Relaxed surfaces of Fe6CoGe (I4/mmm)

Miller indices refer to the conventional cell with roughly a = 5.7 Å, c = 5.7 Å. A slab's termination, or an adsorbate's site, needn't be the most stable one. Unless it was free, the lattice is the bulk crystal's, which may come from another functional.

A (321) slab (7 Co, 42 Fe and 7 Ge atoms, net moment 129.2 μB), relaxed in r2SCAN with the first 24 atoms held:
56
Lattice="4.993 0 0 -1.3109 12.5532 0 0 0 24.0704" pbc="T T F"
Co 1.735 4.843 10.126
Fe 4.232 4.843 10.126
Fe 1.08 11.12 10.126
Fe 3.576 11.12 10.126
Ge 0 2.592 10.889
Fe 2.496 2.592 10.889
Fe -0.655 8.868 10.889
Fe 1.841 8.868 10.889
Fe 0.761 0.34 11.653
Co 3.258 0.34 11.653
Fe 0.106 6.617 11.653
Fe 2.603 6.617 11.653
Fe 0.868 4.365 12.417
Fe 3.364 4.365 12.417
Ge 0.212 10.642 12.417
Fe 2.709 10.642 12.417
Fe 1.629 2.114 13.181
Fe 4.125 2.114 13.181
Fe 0.974 8.39 13.181
Co 3.47 8.39 13.181
Ge 1.735 6.139 13.945
Fe 4.232 6.139 13.945
Fe 1.08 12.416 13.945
Fe 3.576 12.416 13.945
Fe -0.635 7.691 7.079
Fe 2.297 1.322 7.185
Fe 1.829 7.49 7.248
Co 4.846 1.244 7.323
Ge 1.923 11.601 7.63
Fe 2.512 5.226 7.868
Fe 0.015 5.406 7.862
Fe -0.575 11.571 7.893
Fe 0.926 3.117 8.506
Fe 2.743 9.433 8.539
Fe 3.4 3.045 8.62
Co 0.237 9.354 8.612
Ge 3.43 7.11 9.347
Fe 1.583 0.816 9.387
Fe 4.062 0.773 9.416
Fe 0.944 7.083 9.382
Co 0.058 3.927 14.634
Fe 1.849 10.164 14.624
Fe 2.55 3.822 14.709
Fe -0.654 10.141 14.695
Fe 0.563 1.612 15.49
Fe 0.125 7.921 15.516
Fe 2.613 7.989 15.511
Ge 3.004 1.456 15.874
Fe 3.337 5.672 16.15
Co 0.238 11.856 16.113
Fe 2.764 11.789 16.19
Fe 0.819 5.613 16.256
Fe 4.242 3.478 16.765
Fe 1.681 3.436 16.9
Fe 1.317 9.722 16.884
Ge 3.841 9.649 17.108
